Relaxed structures from a DFT study of Mn at the Σ11 (332)[1-10] symmetric tilt grain boundary in fcc Cu

They can include metastable forms and reference structures, such as a clean host or a free molecule. Learned potentials proposed many of the starting structures, and made any amorphous part.

A periodic cell (Cu247Mn, net moment 4.3 μB), relaxed in r2SCAN with the first 40 atoms held:
248
Lattice="10.1135 0 0 5.0567 11.8591 0 0 0 24.1077" pbc="T T T"
Cu 1.264 0.145 0.593
Cu 3.793 0.145 0.593
Cu 6.321 0.145 0.593
Cu 8.849 0.145 0.593
Cu 2.528 2.314 0.646
Cu 5.057 2.314 0.646
Cu 7.585 2.314 0.646
Cu 10.113 2.314 0.646
Cu 3.793 4.415 1.07
Cu 6.321 4.415 1.07
Cu 8.849 4.415 1.07
Cu 11.377 4.415 1.07
Cu 5.057 6.715 1.414
Cu 7.585 6.715 1.414
Cu 10.113 6.715 1.414
Cu 12.641 6.715 1.414
Cu 6.321 8.959 1.498
Cu 8.849 8.959 1.498
Cu 11.377 8.959 1.498
Cu 13.906 8.959 1.498
Cu 3.793 3.03 22.609
Cu 6.321 3.03 22.609
Cu 8.849 3.03 22.609
Cu 11.377 3.03 22.609
Cu 2.528 0.786 22.694
Cu 5.057 0.786 22.694
Cu 7.585 0.786 22.694
Cu 10.113 0.786 22.694
Cu 6.321 10.344 23.037
Cu 8.849 10.344 23.037
Cu 11.377 10.344 23.037
Cu 13.906 10.344 23.037
Cu 3.793 6.074 23.515
Cu 6.321 6.074 23.515
Cu 8.849 6.074 23.515
Cu 11.377 6.074 23.515
Cu 5.057 8.244 23.462
Cu 7.585 8.244 23.462
Cu 10.113 8.244 23.462
Cu 12.641 8.244 23.462
Cu 5.057 10.948 2.364
Cu 7.585 10.948 2.364
Cu 10.114 10.947 2.362
Cu 12.642 10.947 2.362
Cu 1.264 1.305 2.7
Cu 3.792 1.305 2.699
Cu 6.321 1.304 2.698
Cu 8.85 1.305 2.699
Cu 2.527 3.448 2.985
Cu 5.056 3.447 2.984
Cu 7.585 3.447 2.984
Cu 10.113 3.448 2.985
Cu 3.791 5.649 3.295
Cu 6.321 5.649 3.292
Cu 8.85 5.649 3.295
Cu 11.377 5.649 3.295
Cu 5.056 7.884 3.575
Cu 7.585 7.884 3.575
Cu 10.114 7.885 3.574
Cu 12.641 7.884 3.575
Cu 6.32 9.936 4.18
Cu 8.848 9.938 4.183
Cu 11.377 9.938 4.183
Cu 13.905 9.937 4.183
Cu 2.527 0.228 4.62
Cu 5.055 0.227 4.618
Cu 7.583 0.227 4.617
Cu 10.112 0.228 4.62
Cu 1.263 2.407 4.925
Cu 3.79 2.406 4.922
Cu 6.319 2.406 4.92
Cu 8.848 2.406 4.922
Cu 2.527 4.589 5.21
Cu 5.056 4.59 5.204
Cu 7.585 4.59 5.204
Cu 10.114 4.588 5.21
Cu 3.791 6.785 5.512
Cu 6.321 6.784 5.51
Cu 8.851 6.785 5.512
Cu 11.378 6.785 5.513
Cu 5.056 8.899 6.018
Cu 7.586 8.899 6.018
Cu 10.114 8.9 6.019
Cu 12.641 8.9 6.02
Cu 6.32 11.005 6.535
Cu 8.848 11.007 6.541
Cu 11.377 11.007 6.54
Cu 13.906 11.007 6.541
Cu 5.056 1.339 6.847
Cu 7.587 1.339 6.847
Cu 2.528 1.34 6.853
Cu 10.114 1.34 6.853
Cu 3.794 3.524 7.133
Cu 6.323 3.525 7.127
Cu 8.851 3.524 7.133
Cu 11.379 3.519 7.143
Cu 2.528 5.701 7.432
Cu 5.057 5.703 7.427
Cu 7.588 5.703 7.426
Cu 10.117 5.701 7.432
Cu 6.321 7.855 7.846
Cu 3.791 7.857 7.852
Cu 8.852 7.857 7.852
Cu 11.378 7.857 7.853
Cu 5.057 9.901 8.475
Cu 7.583 9.9 8.475
Cu 10.112 9.905 8.479
Cu 12.641 9.905 8.479
Cu 1.264 0.28 8.77
Cu 3.79 0.282 8.77
Cu 6.321 0.284 8.762
Cu 8.852 0.282 8.769
Cu 2.533 2.482 9.088
Cu 5.063 2.493 9.062
Cu 7.582 2.492 9.062
Cu 10.112 2.482 9.087
Cu 6.321 4.637 9.348
Cu 3.795 4.636 9.354
Cu 8.847 4.636 9.354
Cu 11.378 4.625 9.364
Cu 10.115 6.844 9.669
Cu 12.639 6.844 9.669
Cu 5.058 6.851 9.665
Cu 7.583 6.851 9.665
Cu 3.783 8.811 10.562
Cu 6.319 8.811 10.571
Cu 8.855 8.811 10.562
Cu 11.376 8.821 10.565
Cu 5.05 11.042 10.641
Cu 7.591 11.042 10.641
Cu 10.117 11.068 10.641
Cu 12.638 11.068 10.641
Cu 3.844 1.536 10.991
Cu 6.325 1.529 10.987
Cu 8.806 1.537 10.991
Mn 1.268 1.511 11.152
Cu 5.067 3.646 11.402
Cu 7.577 3.646 11.402
Cu 2.552 3.673 11.415
Cu 10.092 3.672 11.414
Cu 3.804 5.834 11.454
Cu 6.321 5.817 11.451
Cu 8.838 5.833 11.454
Cu 11.377 5.827 11.46
Cu 8.833 11.707 12.632
Cu 11.376 11.717 12.64
Cu 13.92 11.708 12.632
Cu 5.036 9.488 12.711
Cu 7.604 9.488 12.711
Cu 10.115 9.546 12.704
Cu 12.638 9.547 12.704
Cu 6.32 11.547 12.691
Cu 11.375 7.457 13.143
Cu 3.775 7.435 13.157
Cu 6.318 7.424 13.156
Cu 8.862 7.434 13.157
Cu 3.79 2.907 13.542
Cu 6.322 2.902 13.544
Cu 8.853 2.907 13.542
Cu 5.055 5.149 13.464
Cu 7.584 5.149 13.464
Cu 2.53 5.17 13.468
Cu 10.109 5.169 13.468
Cu 1.265 2.958 13.582
Cu 2.511 0.918 14.386
Cu 5.049 0.914 14.403
Cu 7.591 0.914 14.403
Cu 10.129 0.918 14.386
Cu 8.842 10.557 14.748
Cu 11.376 10.561 14.749
Cu 13.91 10.558 14.748
Cu 6.319 10.526 14.806
Cu 5.053 8.402 15.061
Cu 7.586 8.401 15.061
Cu 10.113 8.42 15.055
Cu 12.64 8.42 15.055
Cu 3.793 6.207 15.366
Cu 6.319 6.199 15.365
Cu 8.845 6.207 15.366
Cu 11.376 6.216 15.36
Cu 2.531 3.989 15.637
Cu 5.056 3.975 15.628
Cu 7.586 3.975 15.628
Cu 10.111 3.989 15.637
Cu 1.264 1.931 16.226
Cu 3.787 1.924 16.223
Cu 6.321 1.922 16.226
Cu 8.855 1.924 16.223
Cu 5.056 11.641 16.668
Cu 7.586 11.641 16.668
Cu 10.112 11.636 16.663
Cu 12.643 11.637 16.663
Cu 6.322 9.447 17
Cu 8.848 9.459 16.98
Cu 11.378 9.459 16.979
Cu 13.909 9.459 16.98
Cu 5.056 7.267 17.279
Cu 7.584 7.267 17.278
Cu 10.112 7.273 17.273
Cu 12.642 7.273 17.273
Cu 3.795 5.075 17.581
Cu 6.322 5.071 17.579
Cu 8.849 5.075 17.581
Cu 11.378 5.079 17.579
Cu 2.528 2.964 18.076
Cu 5.056 2.961 18.073
Cu 7.586 2.961 18.072
Cu 10.113 2.964 18.075
Cu 1.263 0.858 18.586
Cu 3.792 0.856 18.586
Cu 6.319 0.855 18.584
Cu 8.848 0.856 18.585
Cu 5.056 10.526 18.901
Cu 7.585 10.526 18.901
Cu 10.113 10.524 18.897
Cu 12.642 10.524 18.897
Cu 3.791 8.341 19.193
Cu 6.319 8.337 19.201
Cu 8.847 8.341 19.193
Cu 11.376 8.341 19.192
Cu 5.056 6.156 19.5
Cu 7.584 6.156 19.5
Cu 10.112 6.158 19.498
Cu 12.641 6.158 19.498
Cu 3.792 4.002 19.92
Cu 6.32 4.001 19.919
Cu 8.848 4.003 19.92
Cu 11.377 4.004 19.92
Cu 2.528 1.953 20.529
Cu 5.056 1.952 20.529
Cu 7.584 1.951 20.528
Cu 10.113 1.953 20.529
Cu 6.322 11.583 20.812
Cu 8.85 11.582 20.811
Cu 11.378 11.581 20.81
Cu 13.906 11.582 20.811
Cu 5.056 9.381 21.125
Cu 7.585 9.381 21.125
Cu 10.113 9.381 21.123
Cu 12.642 9.381 21.123
Cu 3.793 7.237 21.413
Cu 6.321 7.236 21.416
Cu 8.85 7.237 21.413
Cu 11.378 7.237 21.413
Cu 2.529 5.015 21.744
Cu 5.057 5.014 21.744
Cu 7.585 5.014 21.744
Cu 10.113 5.015 21.744

A periodic cell (Cu247Mn, net moment 4.2 μB), relaxed in r2SCAN with the first 40 atoms held:
248
Lattice="10.1135 0 0 5.0567 11.8591 0 0 0 24.1077" pbc="T T T"
Cu 1.264 0.145 0.593
Cu 3.793 0.145 0.593
Cu 6.321 0.145 0.593
Cu 8.849 0.145 0.593
Cu 2.528 2.314 0.646
Cu 5.057 2.314 0.646
Cu 7.585 2.314 0.646
Cu 10.113 2.314 0.646
Cu 3.793 4.415 1.07
Cu 6.321 4.415 1.07
Cu 8.849 4.415 1.07
Cu 11.377 4.415 1.07
Cu 5.057 6.715 1.414
Cu 7.585 6.715 1.414
Cu 10.113 6.715 1.414
Cu 12.641 6.715 1.414
Cu 6.321 8.959 1.498
Cu 8.849 8.959 1.498
Cu 11.377 8.959 1.498
Cu 13.906 8.959 1.498
Cu 3.793 3.03 22.609
Cu 6.321 3.03 22.609
Cu 8.849 3.03 22.609
Cu 11.377 3.03 22.609
Cu 2.528 0.786 22.694
Cu 5.057 0.786 22.694
Cu 7.585 0.786 22.694
Cu 10.113 0.786 22.694
Cu 6.321 10.344 23.037
Cu 8.849 10.344 23.037
Cu 11.377 10.344 23.037
Cu 13.906 10.344 23.037
Cu 3.793 6.074 23.515
Cu 6.321 6.074 23.515
Cu 8.849 6.074 23.515
Cu 11.377 6.074 23.515
Cu 5.057 8.244 23.462
Cu 7.585 8.244 23.462
Cu 10.113 8.244 23.462
Cu 12.641 8.244 23.462
Cu 5.056 10.946 2.361
Cu 7.586 10.946 2.362
Cu 10.114 10.946 2.365
Cu 12.641 10.946 2.365
Cu 1.264 1.303 2.697
Cu 3.793 1.302 2.699
Cu 6.321 1.301 2.701
Cu 8.848 1.302 2.699
Cu 2.528 3.446 2.982
Cu 5.058 3.446 2.981
Cu 7.583 3.446 2.98
Cu 10.113 3.446 2.982
Cu 3.791 5.647 3.293
Cu 6.321 5.646 3.292
Cu 8.85 5.647 3.293
Cu 11.377 5.648 3.294
Cu 5.055 7.879 3.574
Cu 7.587 7.879 3.574
Cu 10.115 7.884 3.575
Cu 12.641 7.884 3.575
Cu 6.32 9.927 4.172
Cu 8.847 9.935 4.185
Cu 11.376 9.937 4.187
Cu 13.906 9.935 4.185
Cu 2.528 0.223 4.614
Cu 5.054 0.222 4.624
Cu 7.584 0.222 4.624
Cu 10.111 0.223 4.614
Cu 1.263 2.404 4.917
Cu 3.797 2.408 4.913
Cu 6.319 2.404 4.92
Cu 8.842 2.409 4.913
Cu 2.527 4.584 5.207
Cu 5.056 4.587 5.204
Cu 7.585 4.587 5.204
Cu 10.114 4.584 5.207
Cu 3.79 6.779 5.509
Cu 6.321 6.779 5.507
Cu 8.852 6.779 5.509
Cu 11.378 6.781 5.512
Cu 5.055 8.889 6.017
Cu 7.587 8.889 6.017
Cu 10.113 8.897 6.021
Cu 12.641 8.897 6.021
Cu 6.32 10.986 6.516
Cu 8.844 10.998 6.553
Cu 11.377 10.999 6.551
Cu 13.91 10.998 6.552
Cu 2.544 1.345 6.833
Cu 5.061 1.338 6.848
Cu 7.581 1.338 6.848
Cu 10.099 1.345 6.832
Cu 3.798 3.524 7.132
Cu 6.323 3.523 7.131
Cu 8.847 3.524 7.132
Cu 11.379 3.512 7.137
Cu 2.527 5.694 7.43
Cu 5.059 5.701 7.428
Cu 7.586 5.701 7.428
Cu 10.118 5.694 7.43
Cu 3.786 7.84 7.845
Cu 6.322 7.845 7.843
Cu 8.856 7.84 7.845
Cu 11.378 7.849 7.85
Cu 5.046 9.868 8.5
Cu 7.595 9.868 8.5
Cu 10.116 9.887 8.498
Cu 12.638 9.887 8.497
Mn 1.264 0.278 8.786
Cu 3.821 0.275 8.773
Cu 6.321 0.275 8.769
Cu 8.821 0.275 8.771
Cu 2.542 2.509 9.08
Cu 5.062 2.488 9.072
Cu 7.583 2.488 9.071
Cu 10.104 2.509 9.08
Cu 3.801 4.646 9.353
Cu 6.321 4.635 9.351
Cu 8.841 4.645 9.353
Cu 11.378 4.641 9.357
Cu 5.059 6.861 9.674
Cu 7.582 6.861 9.674
Cu 10.113 6.853 9.675
Cu 12.641 6.853 9.675
Cu 3.785 8.805 10.603
Cu 6.319 8.819 10.602
Cu 8.852 8.805 10.604
Cu 11.375 8.812 10.595
Cu 5.032 11.043 10.676
Cu 7.607 11.042 10.677
Cu 10.119 11.065 10.658
Cu 12.634 11.065 10.658
Cu 3.792 1.523 10.99
Cu 6.325 1.523 10.99
Cu 8.859 1.523 10.989
Cu 1.269 1.551 11.04
Cu 2.534 3.647 11.405
Cu 5.058 3.632 11.399
Cu 7.587 3.631 11.399
Cu 10.11 3.647 11.405
Cu 3.795 5.815 11.455
Cu 6.32 5.808 11.452
Cu 8.845 5.814 11.455
Cu 11.377 5.818 11.458
Cu 5.053 9.551 12.735
Cu 7.586 9.55 12.736
Cu 10.112 9.559 12.723
Cu 12.64 9.56 12.722
Cu 6.319 11.712 12.655
Cu 8.854 11.73 12.661
Cu 11.376 11.731 12.659
Cu 13.897 11.731 12.661
Cu 6.318 7.449 13.132
Cu 3.788 7.453 13.134
Cu 8.849 7.453 13.134
Cu 11.375 7.459 13.135
Cu 1.265 2.915 13.546
Cu 3.792 2.907 13.539
Cu 6.321 2.906 13.536
Cu 8.851 2.907 13.539
Cu 2.527 5.157 13.462
Cu 5.056 5.152 13.46
Cu 7.583 5.152 13.46
Cu 10.112 5.157 13.462
Cu 2.525 0.929 14.421
Cu 5.056 0.931 14.428
Cu 7.583 0.931 14.428
Cu 10.115 0.929 14.421
Cu 6.319 10.565 14.768
Cu 8.847 10.567 14.765
Cu 11.376 10.566 14.764
Cu 13.905 10.567 14.764
Cu 10.111 8.419 15.05
Cu 12.641 8.419 15.05
Cu 5.055 8.415 15.052
Cu 7.583 8.415 15.052
Cu 3.791 6.213 15.351
Cu 6.319 6.211 15.351
Cu 8.847 6.213 15.351
Cu 11.376 6.214 15.352
Cu 2.529 3.982 15.626
Cu 5.056 3.979 15.623
Cu 7.585 3.979 15.623
Cu 10.113 3.982 15.626
Cu 1.264 1.934 16.245
Cu 3.791 1.933 16.247
Cu 6.321 1.933 16.249
Cu 8.851 1.933 16.247
Cu 5.057 11.642 16.677
Cu 7.585 11.642 16.676
Cu 10.113 11.641 16.677
Cu 12.642 11.641 16.677
Cu 6.321 9.457 16.982
Cu 8.849 9.458 16.981
Cu 11.378 9.457 16.981
Cu 13.907 9.458 16.98
Cu 5.056 7.271 17.269
Cu 7.584 7.27 17.269
Cu 10.112 7.272 17.268
Cu 12.641 7.272 17.268
Cu 3.793 5.078 17.571
Cu 6.322 5.076 17.571
Cu 8.849 5.078 17.571
Cu 11.378 5.078 17.572
Cu 2.528 2.97 18.085
Cu 5.056 2.97 18.085
Cu 7.585 2.97 18.085
Cu 10.113 2.97 18.085
Cu 1.263 0.86 18.594
Cu 3.791 0.86 18.595
Cu 6.319 0.86 18.594
Cu 8.848 0.86 18.595
Cu 5.056 10.524 18.901
Cu 7.585 10.524 18.901
Cu 10.113 10.524 18.901
Cu 12.641 10.524 18.901
Cu 3.79 8.339 19.19
Cu 6.319 8.339 19.191
Cu 8.847 8.339 19.191
Cu 11.375 8.339 19.192
Cu 5.056 6.158 19.494
Cu 7.584 6.157 19.494
Cu 10.112 6.158 19.494
Cu 12.64 6.158 19.494
Cu 3.792 4.008 19.924
Cu 6.32 4.008 19.924
Cu 8.849 4.008 19.924
Cu 11.377 4.008 19.925
Cu 2.528 1.956 20.534
Cu 5.056 1.956 20.533
Cu 7.584 1.956 20.534
Cu 10.112 1.956 20.534
Cu 6.321 11.582 20.813
Cu 8.85 11.581 20.813
Cu 11.378 11.581 20.813
Cu 13.907 11.581 20.813
Cu 5.057 9.38 21.124
Cu 7.585 9.38 21.124
Cu 10.113 9.38 21.124
Cu 12.642 9.38 21.124
Cu 3.793 7.236 21.411
Cu 6.321 7.236 21.411
Cu 8.85 7.236 21.411
Cu 11.378 7.236 21.412
Cu 2.528 5.017 21.746
Cu 5.057 5.017 21.746
Cu 7.585 5.017 21.746
Cu 10.113 5.017 21.746

A periodic cell (Cu247Mn, net moment 4.2 μB), relaxed in r2SCAN with the first 40 atoms held:
248
Lattice="10.1135 0 0 5.0567 11.8591 0 0 0 24.1077" pbc="T T T"
Cu 1.264 0.145 0.593
Cu 3.793 0.145 0.593
Cu 6.321 0.145 0.593
Cu 8.849 0.145 0.593
Cu 2.528 2.314 0.646
Cu 5.057 2.314 0.646
Cu 7.585 2.314 0.646
Cu 10.113 2.314 0.646
Cu 3.793 4.415 1.07
Cu 6.321 4.415 1.07
Cu 8.849 4.415 1.07
Cu 11.377 4.415 1.07
Cu 5.057 6.715 1.414
Cu 7.585 6.715 1.414
Cu 10.113 6.715 1.414
Cu 12.641 6.715 1.414
Cu 6.321 8.959 1.498
Cu 8.849 8.959 1.498
Cu 11.377 8.959 1.498
Cu 13.906 8.959 1.498
Cu 3.793 3.03 22.609
Cu 6.321 3.03 22.609
Cu 8.849 3.03 22.609
Cu 11.377 3.03 22.609
Cu 2.528 0.786 22.694
Cu 5.057 0.786 22.694
Cu 7.585 0.786 22.694
Cu 10.113 0.786 22.694
Cu 6.321 10.344 23.037
Cu 8.849 10.344 23.037
Cu 11.377 10.344 23.037
Cu 13.906 10.344 23.037
Cu 3.793 6.074 23.515
Cu 6.321 6.074 23.515
Cu 8.849 6.074 23.515
Cu 11.377 6.074 23.515
Cu 5.057 8.244 23.462
Cu 7.585 8.244 23.462
Cu 10.113 8.244 23.462
Cu 12.641 8.244 23.462
Cu 5.057 10.942 2.357
Cu 7.586 10.947 2.364
Cu 10.113 10.947 2.365
Cu 12.641 10.946 2.364
Cu 1.265 1.304 2.697
Cu 3.793 1.304 2.701
Cu 6.32 1.304 2.701
Cu 8.848 1.304 2.697
Cu 2.528 3.447 2.983
Cu 5.056 3.448 2.985
Cu 7.584 3.447 2.983
Cu 10.113 3.447 2.982
Cu 8.849 5.649 3.293
Cu 11.377 5.65 3.293
Cu 3.794 5.651 3.291
Cu 6.319 5.651 3.291
Cu 5.057 7.883 3.574
Cu 7.587 7.884 3.575
Cu 10.113 7.885 3.576
Cu 12.64 7.884 3.575
Cu 6.321 9.934 4.182
Cu 8.849 9.938 4.187
Cu 11.376 9.938 4.187
Cu 13.904 9.934 4.182
Cu 2.526 0.227 4.622
Cu 5.055 0.228 4.623
Cu 7.584 0.227 4.622
Cu 10.112 0.218 4.603
Cu 1.263 2.407 4.916
Cu 3.79 2.407 4.924
Cu 6.32 2.407 4.924
Cu 8.847 2.407 4.916
Cu 2.533 4.594 5.2
Cu 5.056 4.591 5.207
Cu 7.579 4.594 5.2
Cu 10.113 4.59 5.204
Cu 3.792 6.786 5.51
Cu 6.321 6.786 5.51
Cu 8.85 6.784 5.513
Cu 11.377 6.783 5.513
Cu 5.056 8.895 6.019
Cu 7.587 8.896 6.022
Cu 10.113 8.897 6.023
Cu 12.639 8.896 6.022
Cu 6.321 10.996 6.536
Cu 8.848 11.005 6.545
Cu 11.377 11.004 6.545
Cu 13.904 10.997 6.536
Cu 10.114 1.323 6.821
Cu 2.526 1.341 6.854
Cu 5.057 1.341 6.851
Cu 7.588 1.341 6.854
Cu 3.798 3.528 7.134
Cu 6.318 3.527 7.134
Cu 8.837 3.533 7.12
Cu 11.392 3.532 7.121
Cu 2.535 5.712 7.43
Cu 5.058 5.711 7.431
Cu 7.581 5.712 7.429
Cu 10.115 5.699 7.433
Cu 3.794 7.859 7.855
Cu 6.321 7.859 7.855
Cu 8.852 7.851 7.856
Cu 11.375 7.851 7.856
Cu 5.056 9.9 8.486
Cu 7.591 9.893 8.487
Cu 10.112 9.9 8.488
Cu 12.634 9.893 8.488
Cu 1.28 0.255 8.761
Cu 3.798 0.278 8.769
Cu 6.316 0.278 8.769
Cu 8.833 0.255 8.761
Cu 2.555 2.486 9.083
Cu 5.058 2.487 9.074
Cu 7.562 2.486 9.082
Mn 10.115 2.471 9.092
Cu 3.799 4.642 9.351
Cu 6.315 4.642 9.351
Cu 8.833 4.661 9.353
Cu 11.394 4.661 9.353
Cu 5.056 6.862 9.683
Cu 7.578 6.869 9.685
Cu 10.113 6.862 9.685
Cu 12.647 6.87 9.685
Cu 3.793 8.842 10.573
Cu 6.316 8.842 10.573
Cu 8.848 8.829 10.58
Cu 11.375 8.83 10.58
Cu 5.056 11.094 10.647
Cu 7.588 11.073 10.651
Cu 10.113 11.072 10.651
Cu 12.637 11.073 10.651
Cu 1.295 1.519 11.048
Cu 3.806 1.523 11.001
Cu 6.314 1.524 11.001
Cu 8.824 1.521 11.048
Cu 2.528 3.636 11.403
Cu 5.057 3.633 11.402
Cu 7.586 3.636 11.403
Cu 10.114 3.641 11.434
Cu 3.792 5.804 11.456
Cu 6.32 5.804 11.456
Cu 8.848 5.812 11.46
Cu 11.377 5.812 11.46
Cu 5.056 9.533 12.712
Cu 7.586 9.541 12.714
Cu 10.113 9.548 12.716
Cu 12.639 9.541 12.714
Cu 6.317 11.684 12.663
Cu 8.846 11.713 12.653
Cu 11.378 11.713 12.653
Cu 13.908 11.685 12.662
Cu 3.789 7.443 13.135
Cu 6.32 7.443 13.135
Cu 8.848 7.449 13.138
Cu 11.374 7.449 13.137
Cu 3.793 2.904 13.542
Cu 6.322 2.904 13.542
Cu 5.056 5.148 13.462
Cu 2.527 5.151 13.465
Cu 7.584 5.151 13.465
Cu 10.112 5.163 13.474
Cu 1.265 2.913 13.561
Cu 8.85 2.912 13.56
Cu 2.525 0.918 14.415
Cu 5.056 0.919 14.417
Cu 7.587 0.919 14.414
Cu 10.113 0.917 14.415
Cu 6.318 10.551 14.768
Cu 8.848 10.557 14.76
Cu 11.376 10.557 14.759
Cu 13.906 10.551 14.768
Cu 5.056 8.407 15.05
Cu 7.584 8.411 15.05
Cu 12.641 8.411 15.05
Cu 10.112 8.413 15.051
Cu 3.792 6.208 15.355
Cu 6.318 6.208 15.355
Cu 8.845 6.212 15.359
Cu 11.378 6.212 15.359
Cu 2.53 3.98 15.631
Cu 5.057 3.977 15.627
Cu 7.584 3.98 15.63
Cu 10.114 3.982 15.633
Cu 1.264 1.928 16.239
Cu 3.792 1.927 16.239
Cu 6.322 1.927 16.239
Cu 8.85 1.928 16.239
Cu 5.057 11.637 16.674
Cu 7.585 11.636 16.672
Cu 10.114 11.636 16.671
Cu 12.642 11.637 16.672
Cu 6.321 9.452 16.983
Cu 8.85 9.454 16.98
Cu 11.379 9.454 16.98
Cu 13.907 9.453 16.983
Cu 5.056 7.268 17.271
Cu 7.583 7.269 17.271
Cu 10.113 7.27 17.271
Cu 12.642 7.269 17.272
Cu 3.794 5.075 17.575
Cu 6.321 5.075 17.575
Cu 8.85 5.076 17.576
Cu 11.379 5.075 17.576
Cu 2.528 2.966 18.081
Cu 5.056 2.965 18.081
Cu 7.585 2.966 18.081
Cu 10.113 2.965 18.082
Cu 1.263 0.857 18.591
Cu 3.791 0.856 18.59
Cu 6.319 0.856 18.59
Cu 8.848 0.857 18.591
Cu 5.056 10.522 18.9
Cu 7.585 10.522 18.9
Cu 10.113 10.523 18.899
Cu 12.642 10.522 18.9
Cu 3.791 8.338 19.193
Cu 6.319 8.338 19.193
Cu 8.847 8.338 19.192
Cu 11.376 8.338 19.192
Cu 5.056 6.156 19.496
Cu 7.584 6.157 19.497
Cu 10.112 6.157 19.496
Cu 12.641 6.157 19.496
Cu 3.792 4.005 19.923
Cu 6.32 4.005 19.923
Cu 8.848 4.005 19.923
Cu 11.377 4.005 19.923
Cu 2.528 1.953 20.531
Cu 5.056 1.953 20.531
Cu 7.584 1.953 20.531
Cu 10.113 1.953 20.532
Cu 6.322 11.581 20.812
Cu 8.85 11.581 20.812
Cu 11.378 11.581 20.812
Cu 13.907 11.581 20.812
Cu 5.057 9.38 21.124
Cu 7.585 9.379 21.124
Cu 10.113 9.38 21.123
Cu 12.642 9.38 21.124
Cu 3.793 7.236 21.413
Cu 6.321 7.236 21.413
Cu 8.85 7.236 21.412
Cu 11.378 7.236 21.412
Cu 2.529 5.016 21.746
Cu 5.057 5.016 21.745
Cu 7.585 5.016 21.745
Cu 10.113 5.016 21.745
